Relaxed structures: amorphous Zn71Si23Ga6 oxide

A learned potential made each cell by melting and quenching, and DFT then relaxed it at 0 K.

A cell of the glass, with its volume free (Ga2O54Si10Zn31), relaxed in r2SCAN+rVV10:
97
Lattice="10.6098 0 0 0 10.6098 0 0 0 10.6098" pbc="T T T"
Zn 5.273 0.574 0.012
Zn 10.454 8.061 0.033
O 2.419 1.707 0.14
Ga 1.868 6.016 0.124
O 10.235 10.01 0.231
Ga 7.796 3.405 0.344
Zn 1.599 10.529 0.403
O 2.159 4.334 0.689
O 8.945 4.881 0.657
O 8.726 7.606 0.741
Zn 6.647 8.465 0.854
Zn 8.511 10.547 0.892
O 0.2 2.572 1.144
Si 1.824 2.843 1.149
Si 5.555 5.161 1.39
Si 8.424 6.196 1.443
O 1.513 7.319 1.43
O 8.328 2.02 1.501
O 6.332 3.702 1.49
O 6.804 6.239 1.636
O 5.078 0.794 1.96
O 2.254 10.094 2.148
Zn 3.058 8.307 2.204
O 5.007 8.324 2.153
Si 9.767 2.199 2.335
O 7.677 9.638 2.389
Zn 6.322 2.11 2.513
O 4.507 5.418 2.56
O 2.292 2.525 2.711
O 9.958 0.706 2.914
Zn 3.405 0.898 2.983
O 9.003 6.284 2.97
Zn 0.426 6.853 2.981
Zn 5.701 9.879 3.19
Zn 0.76 10.099 3.359
O 9.851 3.252 3.546
Zn 8.46 8.169 3.481
Zn 4.91 6.941 3.676
O 10.365 8.472 3.853
Zn 8.343 0.091 3.98
Zn 1.259 3.541 4.043
O 7.021 1.512 4.181
O 0.772 5.393 4.156
O 3.061 7.666 4.159
Zn 9.184 4.861 4.431
O 4.275 10.58 4.535
O 7.005 9.015 4.614
O 7.166 4.05 4.835
Zn 2.18 6.294 5.061
O 1.455 10.283 5.212
Si 7.105 2.554 5.436
Zn 3.102 9.206 5.356
O 5.657 7.075 5.54
Zn 10.595 9.077 5.75
O 9.214 10.463 5.663
O 8.603 6.044 5.84
O 1.787 3.116 5.882
Si 6.455 8.441 6.018
Zn 6.597 5.415 6.071
Zn 4.877 0.634 6.285
Zn 1.585 1.238 6.33
O 8.441 2.255 6.332
O 5.858 2.27 6.451
O 2.149 5.663 6.806
Si 9.133 0.898 6.9
O 5.692 9.555 6.931
O 7.723 8.122 7.021
Si 8.923 6.982 7.117
O 10.382 7.73 7.09
Si 1.674 4.124 7.206
O 2.825 8.617 7.273
O 3.167 0.672 7.539
O 0.028 1.152 7.484
O 5.823 4.94 7.762
O 0.237 4.099 7.863
Zn 1.533 7.13 8.026
O 8.439 0.169 8.185
O 2.866 3.696 8.248
Zn 6.347 3.022 8.268
Si 2.922 9.846 8.346
O 8.592 6.247 8.509
Zn 6.946 9.529 8.626
Zn 4.137 5.036 8.769
Zn 10.277 10.596 9.011
Zn 3.39 2.081 9.077
Zn 9.687 4.783 9.145
Zn 6.763 6.009 9.112
O 8.008 3.453 9.198
O 1.511 9.821 9.16
O 3.079 6.614 9.436
O 5.229 2.085 9.484
O 4.046 9.759 9.54
O 6.297 7.819 9.568
O 0.441 6.506 9.651
Zn 4.448 7.862 9.686
O 5.252 5.315 10.421
O 6.924 10.21 10.464

A cell of the glass, with its volume free (Ga4O57Si10Zn31), relaxed in r2SCAN+rVV10:
102
Lattice="10.7895 0 0 0 10.7895 0 0 0 10.7895" pbc="T T T"
O 5.653 5.701 0.026
Zn 10.208 0.348 0.201
O 9.184 5.186 0.212
O 8.934 9.698 0.283
Ga 4.213 4.617 0.433
Ga 2.217 10.499 0.354
Zn 4.478 1.522 0.507
O 0.848 6.043 0.548
O 2.341 1.48 0.849
Zn 9.688 3.468 1.135
Zn 5.59 7.363 1.203
O 1.74 9.002 1.233
O 6.192 1.008 1.289
O 4.769 3.218 1.486
Ga 6.75 2.759 1.745
O 3.326 5.565 1.746
O 7.473 7.926 1.704
Si 8.58 9.14 1.772
O 10.656 0.559 2.234
O 8.612 2.217 2.201
Zn 1.29 5.417 2.259
Zn 8.111 6.103 2.28
O 7.071 4.546 2.421
Zn 1.408 2.004 2.455
O 0.361 3.715 2.514
O 9.854 8.618 2.619
O 8.131 10.444 2.754
Zn 0.798 9.407 2.854
Zn 5.914 0.319 2.968
Si 9.203 0.921 2.982
O 4.813 7.343 3.025
Si 3.7 6.16 3.218
Zn 4.27 3.164 3.388
O 2.156 6.513 3.695
O 6.01 2.206 3.81
O 9.127 6.494 3.849
O 2.69 2.171 3.86
O 4.795 10.171 4.077
Zn 6.925 3.99 4.241
O 4.27 5.001 4.216
Zn 10.497 3.229 4.276
Zn 5.681 8.541 4.357
O 9.486 1.258 4.514
Zn 9.03 8.411 4.511
O 1.706 9.997 4.452
Zn 3.278 0.402 4.631
O 8.831 4.081 4.778
Si 9.241 5.613 5.189
O 7.274 8.434 5.264
Zn 1.774 6.144 5.564
O 10.523 8.676 5.63
Zn 5.744 1.868 5.771
O 10.758 5.573 5.769
Si 1.211 9.197 5.799
O 0.601 2.825 5.937
Zn 2.485 2.902 5.897
O 6.039 3.859 5.958
O 2.301 7.979 6.124
O 3.819 1.565 6.179
Zn 9.829 1.612 6.337
Zn 4.611 5.127 6.264
O 8.235 6.026 6.39
O 2.681 4.783 6.721
O 6.187 0.457 6.996
Zn 7.593 4.301 7.046
Zn 7.542 7.763 7.054
O 1.504 10.165 7.086
Zn 10.77 4.24 7.211
O 4.787 6.826 7.292
O 9.125 3.198 7.416
Ga 3.342 7.975 7.654
O 8.219 9.598 7.919
O 10.323 0.814 8.012
Zn 4.058 0.989 7.988
Si 7.113 10.743 8.202
Si 1.024 0.299 8.319
O 3.99 9.61 8.299
O 2.136 1.461 8.577
O 6.556 4.033 8.63
Zn 2.319 5.283 8.639
O 7.631 1.407 8.898
O 7.449 6.997 8.95
Zn 9.448 2.307 9.042
O 0.299 4.834 9.04
O 2.403 7.178 9.001
Zn 5.52 6.706 9.074
O 5.069 1.968 9.415
Si 6.557 2.601 9.413
Zn 8.685 8.455 9.492
O 6.272 10.109 9.458
O 10.27 7.367 9.692
Si 4.805 9.542 9.727
O 0.91 10.293 9.781
O 2.985 4.096 9.986
Zn 1.707 2.673 10.119
Zn 7.446 5.202 10.053
Si 10.493 5.847 10.203
O 4.847 8.082 10.362
Zn 1.378 7.836 10.51
O 10.534 2.247 10.59
O 3.989 10.48 10.749
O 7.308 3.132 10.764

A cell of the glass, with its volume free (Ga2O54Si10Zn31), relaxed in r2SCAN+rVV10:
97
Lattice="10.7264 0 0 0 10.7264 0 0 0 10.7264" pbc="T T T"
Zn 1.238 3.623 0.194
Si 8.245 6.329 0.19
O 8.321 2.831 0.275
Zn 6.839 9.286 0.438
O 5.863 3.575 0.618
O 1.546 5.509 0.711
O 8.113 7.818 0.822
Zn 2.056 9.801 0.838
O 6.941 0.489 0.913
O 0.427 8.573 0.908
O 4.964 6.284 1.043
O 3.684 1.152 1.108
Si 7.319 3.705 1.256
Zn 3.258 5.681 1.273
O 7.822 5.262 1.395
Zn 10.211 10.286 1.401
Zn 5.283 0.605 2.026
O 0.853 3.087 1.985
O 1.243 0.157 2.177
Zn 2.226 1.856 2.348
O 6.019 9.093 2.287
Zn 0.769 4.835 2.58
Zn 5.824 6.221 2.69
O 7.531 3.197 2.798
Zn 0.227 8.009 2.753
Zn 7.907 8.395 2.759
O 9.41 9.488 2.99
O 10.421 6.226 3.097
O 2.883 5.236 3.279
O 3.955 10.176 3.4
O 5.238 4.008 3.542
Si 5.067 9.048 3.623
O 7.28 6.854 3.747
O 6 1.305 3.752
Zn 2.085 10.236 3.831
Si 6.415 2.894 3.943
Zn 8.892 5.806 3.988
O 4.609 7.503 3.955
O 2.978 2.689 4.072
O 1.623 8.368 4.05
Si 3.712 4.136 4.204
Zn 2.799 6.847 4.47
Zn 9.872 10.531 4.486
O 6.076 9.384 4.901
O 0.843 0.554 4.951
Zn 1.443 2.455 5.255
Ga 6.556 0.481 5.392
Zn 6.375 7.438 5.383
O 6.818 2.897 5.478
O 10.692 3.525 5.586
O 3.876 4.789 5.649
O 8.638 5.239 5.715
O 8.36 0.207 5.785
Zn 1.103 8.54 5.966
O 9.985 8.975 5.962
O 1.948 6.832 6.242
Si 9.761 4.39 6.54
Zn 7.056 4.376 6.773
O 6.066 6.26 6.77
Zn 0.941 0.387 6.922
O 5.575 0.594 6.941
Si 9.024 9.872 6.931
O 2.262 1.837 7.007
O 2.368 9.705 7.116
Zn 3.666 0.488 7.291
Ga 4.38 5.291 7.397
O 10.692 5.405 7.463
Si 1.422 6.117 7.596
O 7.82 9.043 7.613
O 8.765 3.715 7.671
O 10.054 0.014 7.889
O 2.521 4.97 7.948
O 5.541 3.936 8.081
Zn 1.987 3.18 8.319
Zn 5.742 2.123 8.415
Zn 6.568 7.287 8.38
Zn 6.449 10.243 8.398
O 1.251 7.277 8.721
Zn 2.399 8.88 8.803
O 4.603 6.323 8.957
O 7.313 1.182 9.116
O 4.347 0.907 9.181
Zn 9.52 4.258 9.334
O 0.274 3.001 9.351
Zn 0.004 1.084 9.454
O 5.971 8.794 9.556
O 7.259 6.001 9.677
O 1.845 0.515 9.987
Zn 5.538 4.888 9.977
O 2.95 2.981 10.072
Si 3.234 1.39 10.266
O 9.714 5.86 10.41
Zn 4.587 7.635 10.379
O 3.095 8.71 10.513
Si 7.946 1.254 10.605
Zn 0.613 6.996 10.56
O 9.369 0.463 10.69

A cell of the glass, with its volume free (Ga2O57Si11Zn32), relaxed in r2SCAN+rVV10:
102
Lattice="10.7614 0 0 0 10.7614 0 0 0 10.7614" pbc="T T T"
O 7.247 2.483 0.021
O 6.724 5.297 0.018
Zn 8.315 4.203 0.29
Zn 0.243 5.205 0.324
O 10.39 0.755 0.529
O 2.876 9.979 0.596
O 2.053 4.651 0.845
Zn 1.501 8.37 0.752
Si 9.629 10.083 0.87
Si 2.506 3.04 0.961
Zn 5.448 4.316 0.995
O 9.407 5.978 1.059
Zn 6.775 0.917 1.199
O 4.234 5.962 1.244
O 4.071 2.967 1.322
Zn 5.4 7.489 1.486
O 10.71 9.113 1.58
O 7.246 7.837 1.754
O 8.309 10.429 1.776
Si 2.791 5.761 1.929
O 1.666 6.927 1.989
Zn 10.432 1.992 2.085
O 1.56 2.393 2.086
O 9.021 3.297 2.064
Zn 3.904 10.265 2.374
O 5.575 0.599 2.646
O 6.393 3.539 2.645
Zn 8.32 6.412 2.584
O 4.165 8.381 2.766
Ga 7.814 9.057 3.124
Zn 4.873 2.326 3.155
Si 7.894 3.47 3.207
Zn 0.277 7.44 3.259
O 2.865 5.071 3.36
O 2.779 0.359 3.674
O 10.434 0.855 3.703
O 9.135 7.855 3.692
Zn 2.231 2.272 3.955
O 8.213 4.906 3.996
Si 4.906 8.07 4.217
O 6.248 8.996 4.195
O 8.141 2.264 4.289
O 5.406 6.544 4.263
Zn 1.112 10.377 4.328
O 8.173 10.442 4.482
Zn 6.254 0.128 4.629
Si 9.116 0.956 4.635
O 3.895 2.968 4.635
Zn 4.518 4.888 4.586
O 0.873 8.577 4.793
O 0.793 3.23 4.947
Zn 1.724 4.961 4.922
O 0.118 6.09 4.913
Zn 9.985 4.401 5.11
O 3.912 8.686 5.376
Zn 9.884 7.862 5.532
Zn 3.625 10.718 5.499
O 5.91 4.21 5.828
Ga 7.355 5.202 5.77
Zn 2.293 7.717 5.834
O 5.231 0.805 5.998
O 3.054 5.821 6.063
O 1.795 0.352 6.178
O 9.515 1.183 6.193
O 7.924 6.842 6.265
Zn 0.644 1.883 6.417
Zn 5.049 2.62 6.554
O 8.756 4.138 6.618
Zn 8.166 2.32 7.039
O 9.277 8.698 7.273
Si 3.594 5.343 7.539
O 3.707 3.711 7.634
Si 8.331 7.433 7.719
O 1.569 8.061 7.673
Zn 1.926 10.059 7.778
O 0.422 3.076 7.91
O 4.815 6.216 8.019
O 6.542 2.362 8.099
Zn 9.868 4.565 8.229
Zn 9.614 10.195 8.411
Zn 2.172 3.218 8.596
O 2.266 5.622 8.559
O 9.164 6.336 8.605
O 7.118 7.839 8.717
O 8.656 1.173 8.84
O 3.558 10.175 8.811
O 0.568 0.199 8.874
Si 1.773 7.131 8.975
Si 7.136 1.601 9.404
Zn 6.055 6.25 9.356
Zn 10.355 2.006 9.489
O 6.42 0.282 10.029
O 2.872 7.856 9.966
Zn 6.948 9.23 10.024
O 9.985 3.851 10.091
O 0.572 6.995 10.062
Si 3.767 9.258 10.084
O 2.129 2.333 10.304
O 9.062 9.283 10.271
Zn 9.312 7.285 10.413
Zn 1.586 0.432 10.513
O 5.17 8.713 10.655

A cell of the glass, with its volume free (Ga4O55Si9Zn31), relaxed in r2SCAN+rVV10:
99
Lattice="10.7621 0 0 0 10.7621 0 0 0 10.7621" pbc="T T T"
O 9.897 4.144 0.028
Zn 8.765 5.754 0.113
Zn 8.838 2.442 0.195
Ga 5.862 6.935 0.154
O 7.244 8.183 0.182
O 0.413 9.422 0.2
Zn 2.798 2.402 0.528
O 1.998 0.669 0.58
O 1.497 6.169 0.607
O 10.18 1.119 0.944
O 6.956 10.717 1.038
Si 0.616 0.031 1.094
Zn 3.081 7.142 1.129
Zn 10.33 7.958 1.188
Zn 3.776 10.596 1.183
Zn 0.109 4.983 1.521
Si 7.425 9.224 1.48
O 4.904 6.275 1.597
Zn 4.708 4.341 1.677
O 2.781 3.805 1.833
O 3.358 8.854 1.814
O 9.505 6.347 1.862
O 8.974 9.219 1.947
O 8.105 2.627 2.153
Zn 6.554 1.376 2.392
O 0.851 10.367 2.644
O 4.667 0.746 2.672
Zn 9.902 1.997 2.652
O 6.528 8.637 2.725
O 5.491 3.241 3.021
O 0.35 3.572 2.961
Si 1.928 3.933 3.211
Zn 5.734 6.853 3.31
Zn 2.258 9.11 3.306
Zn 7.348 3.893 3.482
O 0.696 7.831 3.585
Zn 10.099 9.637 3.606
O 1.934 5.488 3.71
O 7.213 5.734 3.733
Zn 8.781 6.777 3.686
Ga 4.234 2.079 3.836
O 9.888 0.817 4.18
O 2.621 2.938 4.268
O 7.227 0.703 4.372
Zn 7.175 9.388 4.377
Si 0.849 6.5 4.466
O 10.174 5.751 4.613
O 4.48 6.92 4.719
O 8.908 8.583 4.757
Si 8.621 1.282 5.072
O 8.584 2.923 5.068
Zn 10.174 3.925 5.13
O 2.568 9.203 5.177
O 3.947 1.161 5.466
O 5.104 3.794 5.713
Zn 4.227 8.5 5.683
Zn 5.743 0.646 5.772
Zn 4.344 5.49 5.817
O 5.957 9.503 5.89
O 1.342 6.611 6.036
Zn 2.388 10.743 6.049
O 1.035 3.925 6.236
Zn 2.592 2.631 6.306
O 8.853 0.521 6.509
Zn 9.203 9.024 6.584
O 6.483 1.926 7.01
Si 1.491 5.306 7.002
Si 5.435 3.138 7.134
O 1.627 1.107 7.304
O 3.08 5.227 7.388
Zn 10.525 0.777 7.72
O 7.847 8.077 7.685
O 4.629 8.202 7.692
Ga 6.34 9.078 7.679
O 4.016 2.61 7.798
O 10.238 9.591 8.143
Zn 7.899 1.326 8.176
O 6.048 4.256 8.175
O 0.595 5.252 8.372
O 2.067 7.61 8.815
O 6.849 10.479 8.783
Zn 3.036 1.156 8.944
O 9.569 2.006 8.876
Si 3.547 8.337 8.907
O 3.021 9.888 8.949
Zn 3.352 4.136 8.997
Zn 1.089 9.435 9.14
Zn 0.145 3.378 9.29
Zn 8.801 8.553 9.274
O 1.985 2.937 9.59
Ga 0.835 6.515 9.694
Si 6.219 4.062 9.786
O 9.894 7.159 10.006
O 7.012 2.679 10.104
Zn 6.07 0.734 10.22
O 4.324 7.652 10.166
O 6.928 5.458 10.349
O 4.715 4.155 10.426
O 4.288 1.19 10.52

A cell of the glass, with its volume free (Ga2O57Si11Zn32), relaxed in r2SCAN+rVV10:
102
Lattice="10.7839 0 0 0 10.7839 0 0 0 10.7839" pbc="T T T"
O 7.3 8.971 0.035
O 4.663 2.693 0.137
Si 1.252 1.74 0.24
O 8.235 0.778 0.387
Si 2.441 5.996 0.414
Zn 5.033 0.773 0.587
Zn 7.518 2.671 0.651
O 3.771 5.106 0.684
O 0.973 5.36 0.704
O 10.781 2.633 0.755
O 3.602 10.291 0.969
Si 4.819 3.94 1.137
O 6.394 4.347 1.111
O 2.613 7.465 1.107
O 8.737 6.179 1.362
Zn 8.236 8.024 1.445
O 9.89 9.124 1.405
O 2.041 1.492 1.693
O 6.274 1.412 1.914
Zn 7.474 10.648 2.05
Si 2.65 0.032 2.172
Zn 10.514 5.844 2.172
Zn 7.379 5.307 2.549
O 1.485 9.729 2.493
Zn 0.126 2.566 2.658
O 4.462 3.605 2.68
Si 0.04 9.008 2.706
O 7.121 8.904 2.881
Zn 2.435 7.42 3.101
O 5.86 6.537 3.193
O 0.309 7.47 3.195
O 10.491 4.267 3.318
O 3.461 0.391 3.529
O 2.478 5.543 3.487
O 8.348 0.838 3.626
Zn 6.857 2.182 3.586
Zn 4.354 5.364 3.553
Zn 3.765 2.279 3.809
Si 6.851 7.648 3.894
O 7.508 3.983 3.983
O 10.036 9.612 3.99
O 0.131 1.341 4.099
O 8.255 6.839 4.053
Si 9.662 0.35 4.422
Zn 1.204 4.769 4.601
O 3.436 8.055 4.568
Zn 9.25 4.163 4.869
O 5.441 2.276 4.966
Zn 9.842 7.263 5.005
Zn 3.436 9.872 5.023
O 2.374 2.988 5.108
O 6.251 8.025 5.375
O 4.732 4.989 5.512
Zn 1.351 1.285 5.701
Zn 6.53 4.093 5.661
O 10.477 5.472 5.682
Zn 4.513 7.017 5.684
O 1.717 10.181 5.809
O 9.494 0.271 6.041
O 8.701 2.813 6.218
Ga 3.583 3.763 6.287
Ga 5.354 1.261 6.473
Zn 6.599 9.459 6.536
O 4.718 10.302 6.524
O 7.078 0.594 6.629
O 9.701 8.128 6.729
Si 8.558 1.333 6.838
Zn 1.556 8.779 6.969
O 1.551 6.931 7.26
O 4.314 2.461 7.397
O 0.846 1.526 7.499
O 6.942 4.445 7.492
Zn 10.508 6.038 7.568
O 4.223 6.638 7.608
O 2.576 4.549 7.656
Si 2.729 6.146 8.038
Zn 1.148 3.191 8.236
Zn 5.827 5.722 8.19
Si 9.119 8.351 8.22
O 7.402 8.699 8.24
Zn 8.577 3.64 8.278
O 8.623 1.515 8.443
Zn 4.168 10.094 8.395
O 10.472 4.36 8.541
Zn 0.821 10.758 8.57
O 2.37 9.491 8.758
O 9.878 9.611 8.901
O 9.293 6.921 8.986
Zn 3.961 2.281 9.235
O 5.34 0.648 9.352
Zn 7.258 0.629 9.492
O 4.931 8.679 9.508
O 2.511 6.348 9.608
O 6.516 6.628 9.726
Si 6.467 8.254 9.655
O 2.115 2.516 9.901
O 8.494 3.895 10.268
Zn 8.176 5.802 10.292
O 0.748 0.302 10.522
Zn 10.448 4.252 10.492
Zn 3.095 8.775 10.498
Zn 9.706 10.406 10.694
